Relaxed structures: Pnma CaTiO3(010) on P63mc GaN(11-20)

1 cell of CaTiO3(010) on 1 of GaN(11-20), with [001] along [0001]; the film is strained by +1.2% and −3.4% in the plane and +0.9% along its normal. The learned potential PET-MAD placed the film on the substrate, for up to three pairs of terminations. DFT then relaxed up to 6 Å on each side of the interface, with the rest of the substrate held and the rest of the film rigid, and the same atoms of each slab alone.

The strained slab of Pnma CaTiO3(010) alone (10 Ca, 30 O and 10 Ti atoms), relaxed in r2SCAN+rVV10:
50
Lattice="5.1828 0 0 0 5.512 0 0 0 30.72" pbc="T T F"
O 4.057 0.494 6.589
O 4.495 3.25 6.59
Ti 0.282 1.544 6.972
Ti 3.086 4.299 6.972
O 1.518 0.152 7.161
O 1.851 2.908 7.161
Ca 2.86 1.396 8.674
Ca 0.507 4.153 8.672
O 5.149 1.736 8.793
O 3.402 4.492 8.793
O 1.442 0.005 10.383
O 1.925 2.762 10.383
Ti 0.394 1.702 10.723
Ti 2.968 4.456 10.723
O 4.041 0.477 11.039
O 4.51 3.233 11.04
O 0.771 1.531 12.616
Ca 3.046 1.918 12.616
O 2.594 4.287 12.616
Ca 0.32 4.674 12.616
O 4.033 0.508 14.23
O 4.512 3.262 14.229
Ti 0.388 1.653 14.538
Ti 2.978 4.409 14.538
O 1.441 0.038 14.845
O 1.921 2.796 14.847
Ca 2.91 1.386 16.461
O 0.002 1.772 16.46
Ca 0.453 4.142 16.461
O 3.362 4.528 16.461
O 1.444 0.04 18.074
O 1.922 2.796 18.075
Ti 0.386 1.652 18.383
Ti 2.977 4.406 18.384
O 4.035 0.508 18.693
O 4.514 3.264 18.692
O 0.761 1.542 20.285
Ca 3.034 1.925 20.267
O 2.605 4.297 20.284
Ca 0.334 4.681 20.266
O 3.995 0.563 21.945
O 4.551 3.316 21.943
Ti 0.388 1.599 22.252
Ti 2.981 4.356 22.254
O 1.412 0.013 22.486
O 1.954 2.768 22.486
Ca 3.019 1.342 23.942
Ca 0.351 4.094 23.942
O 0.079 1.785 24.124
O 3.288 4.542 24.124

The interface (10 Ca, 24 Ga, 24 N, 30 O and 10 Ti atoms), relaxed in r2SCAN+rVV10:
98
Lattice="5.1828 0 0 0 5.512 0 0 0 50.4" pbc="T T F"
N 3.25 0.934 6.763
N 0.658 4.575 6.763
Ga 5.057 0.725 6.991
Ga 2.465 4.783 6.989
Ga 2.592 1.857 8.312
N 3.233 3.675 8.35
Ga 5.181 3.653 8.311
N 0.642 1.835 8.35
N 3.223 0.927 9.939
N 0.632 4.583 9.939
Ga 5.177 0.911 9.967
Ga 2.586 4.6 9.967
N 0.639 1.837 11.534
Ga 2.591 1.837 11.534
Ga 0 3.675 11.534
N 3.23 3.675 11.534
Ga 0 0.919 13.125
N 3.23 0.919 13.125
N 0.639 4.593 13.125
Ga 2.591 4.593 13.125
N 0.639 1.837 14.716
Ga 2.591 1.837 14.716
Ga 0 3.675 14.716
N 3.23 3.675 14.716
Ga 0 0.919 16.308
N 3.23 0.919 16.308
N 0.639 4.593 16.308
Ga 2.591 4.593 16.308
N 0.639 1.837 17.899
Ga 2.591 1.837 17.899
Ga 0 3.675 17.899
N 3.23 3.675 17.899
N 3.229 0.915 19.49
Ga 5.18 0.918 19.48
N 0.638 4.596 19.49
Ga 2.589 4.592 19.484
N 0.636 1.843 21.055
Ga 2.586 1.835 21.074
N 3.228 3.67 21.065
Ga 5.179 3.677 21.076
N 3.232 0.898 22.679
Ga 5.18 0.93 22.652
N 0.646 4.617 22.675
Ga 2.594 4.582 22.668
N 0.639 1.87 24.17
Ga 2.53 1.889 24.173
N 3.253 3.647 24.195
Ga 5.147 3.634 24.188
O 0.421 4.306 26.034
O 2.762 1.226 26.062
Ca 0.207 1.119 26.255
Ca 2.736 4.267 26.297
O 4.425 2.515 27.806
O 3.936 5.288 27.941
Ti 2.858 1.443 28.009
Ti 0.2 4.143 28.022
O 1.824 3.016 28.215
O 1.352 0.233 28.261
O 3.206 1.316 29.956
Ca 0.323 1.641 29.952
O 5.106 4.011 29.956
Ca 2.789 4.431 29.957
O 1.323 0.243 31.558
O 1.802 2.997 31.557
Ti 2.861 1.388 31.866
Ti 0.268 4.143 31.866
O 4.394 2.53 32.175
O 3.914 5.285 32.172
Ca 0.2 1.121 33.789
O 2.475 1.507 33.788
Ca 2.927 3.877 33.789
O 0.653 4.263 33.789
O 4.396 2.531 35.403
O 3.918 5.287 35.402
Ti 2.86 1.387 35.711
Ti 0.268 4.141 35.712
O 1.325 0.243 36.021
O 1.804 2.999 36.02
O 3.245 1.266 37.633
Ca 0.337 1.652 37.634
O 5.067 4.021 37.634
Ca 2.793 4.409 37.633
O 1.332 0.21 39.21
O 1.798 2.966 39.209
Ti 2.871 1.44 39.515
Ti 0.257 4.195 39.517
O 4.398 2.499 39.858
O 3.914 5.255 39.858
O 2.441 1.479 41.448
O 0.69 4.237 41.449
Ca 0.15 1.133 41.565
Ca 2.979 3.889 41.567
O 4.33 2.641 43.085
O 3.988 5.397 43.087
Ti 2.754 1.279 43.267
Ti 0.377 4.035 43.268
O 1.345 0.232 43.653
O 1.79 2.989 43.653

The strained slab of Pnma CaTiO3(010) alone (10 Ca, 30 O and 10 Ti atoms), relaxed in r2SCAN+rVV10:
50
Lattice="5.1828 0 0 0 5.512 0 0 0 30.72" pbc="T T F"
O 2.553 1.52 6.588
O 0.579 4.276 6.588
Ca 0.311 1.067 6.774
Ca 2.822 3.823 6.775
O 4.437 2.493 8.231
O 3.877 5.249 8.232
Ti 2.863 1.334 8.466
Ti 0.27 4.09 8.466
O 1.284 0.302 8.774
O 1.847 3.058 8.774
O 3.236 1.28 10.426
O 5.078 4.036 10.426
Ca 0.33 1.669 10.454
Ca 2.802 4.425 10.455
O 1.325 0.245 12.029
O 1.804 2.999 12.028
Ti 2.863 1.39 12.337
Ti 0.27 4.145 12.338
O 4.396 2.532 12.646
O 3.916 5.287 12.644
Ca 0.202 1.123 14.26
O 2.477 1.509 14.259
Ca 2.928 3.879 14.26
O 0.654 4.265 14.26
O 4.397 2.533 15.874
O 3.919 5.289 15.874
Ti 2.861 1.389 16.182
Ti 0.269 4.143 16.183
O 1.327 0.245 16.492
O 1.806 3.001 16.491
O 3.246 1.268 18.105
Ca 0.338 1.654 18.105
O 5.068 4.023 18.105
Ca 2.795 4.411 18.105
O 1.333 0.212 19.681
O 1.799 2.968 19.68
Ti 2.873 1.442 19.986
Ti 0.259 4.197 19.989
O 4.399 2.501 20.329
O 3.916 5.257 20.33
O 2.442 1.481 21.92
O 0.692 4.239 21.92
Ca 0.152 1.134 22.036
Ca 2.981 3.89 22.038
O 4.331 2.643 23.557
O 3.989 5.399 23.558
Ti 2.756 1.281 23.739
Ti 0.378 4.037 23.739
O 1.346 0.234 24.124
O 1.792 2.991 24.124
